Relaxed surfaces of AuBiCs2 (Cmme)

Miller indices refer to the conventional cell with roughly a = 12.3 Å, b = 7.6 Å, c = 7.9 Å. A slab's termination, or an adsorbate's site, needn't be the most stable one. Unless it was free, the lattice is the bulk crystal's, which may come from another functional.

A (001) slab (4 Au, 4 Bi and 8 Cs atoms), relaxed in r2SCAN:
16
Lattice="7.2746 0 0 -3.1288 6.5673 0 0 0 28.1966" pbc="T T F"
Cs 2.832 0.508 8.202
Cs -0.759 2.775 8.202
Bi 3.109 4.926 8.256
Au 0.003 0.004 10.216
Au 2.07 3.279 10.216
Bi 1.036 1.642 12.192
Cs 4.803 3.856 12.309
Cs 1.416 5.995 12.309
Cs 2.73 0.573 15.888
Cs -0.657 2.711 15.888
Bi 3.109 4.926 16.004
Au 2.076 3.288 17.981
Au 4.143 6.563 17.981
Bi 1.036 1.642 19.941
Cs 4.905 3.792 19.995
Cs 1.314 6.059 19.995

A (100) slab (6 Au, 6 Bi and 12 Cs atoms), relaxed in r2SCAN:
24
Lattice="7.7119 0 0 0 7.7664 0 0 0 32.7242" pbc="T T F"
Cs 5.548 1.942 8.261
Cs 2.164 5.825 8.261
Au 0 0 10.227
Bi 1.964 1.942 10.175
Au 0 3.883 10.227
Bi 5.748 5.825 10.175
Cs 5.685 1.942 12.268
Cs 2.027 5.825 12.268
Cs 2.052 1.942 14.331
Cs 5.66 5.825 14.331
Au 0 0 16.362
Bi 5.739 1.942 16.362
Au 0 3.883 16.362
Bi 1.973 5.825 16.362
Cs 2.052 1.942 18.393
Cs 5.66 5.825 18.393
Cs 5.685 1.942 20.457
Cs 2.027 5.825 20.457
Au 0 0 22.497
Bi 1.964 1.942 22.549
Au 0 3.883 22.497
Bi 5.748 5.825 22.549
Cs 5.548 1.942 24.463
Cs 2.164 5.825 24.463

A (101) slab (8 Au, 8 Bi and 16 Cs atoms), relaxed in r2SCAN with the first 18 atoms held:
32
Lattice="7.7664 0 0 0 14.5201 0 0 0 31.8058" pbc="T T F"
Bi 5.825 7.144 12.598
Bi 5.825 14.452 12.674
Cs 1.942 5.39 13.604
Cs 1.942 12.782 13.814
Au 0 8.192 14.269
Au 3.883 8.192 14.269
Cs 5.825 3.602 14.724
Cs 5.825 10.994 14.935
Bi 1.942 1.932 15.865
Bi 1.942 9.24 15.941
Cs 5.825 0.178 16.871
Cs 5.825 7.57 17.081
Au 0 2.98 17.536
Au 3.883 2.98 17.536
Cs 1.942 12.91 17.991
Cs 1.942 5.782 18.202
Bi 5.825 11.24 19.132
Bi 5.825 4.028 19.208
Cs 5.825 0.002 8.524
Bi 1.942 12.432 9.302
Cs 5.825 10.453 10.214
Au 3.897 13.269 11.061
Au 7.752 13.269 11.061
Cs 1.942 9.087 11.486
Cs 1.942 1.567 11.661
Cs 1.942 9.605 20.145
Cs 1.942 2.085 20.32
Au 3.897 12.423 20.745
Au 7.752 12.423 20.745
Cs 5.825 0.719 21.592
Bi 1.942 13.26 22.503
Cs 5.825 11.17 23.282

A (201) slab (6 Au, 6 Bi and 12 Cs atoms), relaxed in r2SCAN:
24
Lattice="7.7664 0 0 -3.8832 9.8648 0 0 0 31.7169" pbc="T T F"
Cs 5.825 2.447 8.356
Bi 1.942 0.754 9.773
Cs 1.942 5.055 10.859
Au 0.035 2.194 11.136
Au 3.849 2.194 11.136
Cs 1.942 9.336 11.622
Bi 5.825 3.726 12.346
Cs -1.942 7.787 12.828
Cs 1.942 2.465 13.994
Bi 1.942 6.691 14.621
Cs 5.825 1.225 15.665
Au 0 8.222 15.858
Au 3.883 8.222 15.858
Cs -1.942 5.354 16.051
Bi -1.942 9.753 17.096
Cs 1.942 4.114 17.723
Cs 1.942 8.657 18.889
Bi 5.825 2.854 19.371
Cs -1.942 7.108 20.095
Au 0.035 4.385 20.581
Au 3.849 4.385 20.581
Cs 1.942 1.524 20.858
Bi 1.942 5.825 21.944
Cs 5.825 4.132 23.361
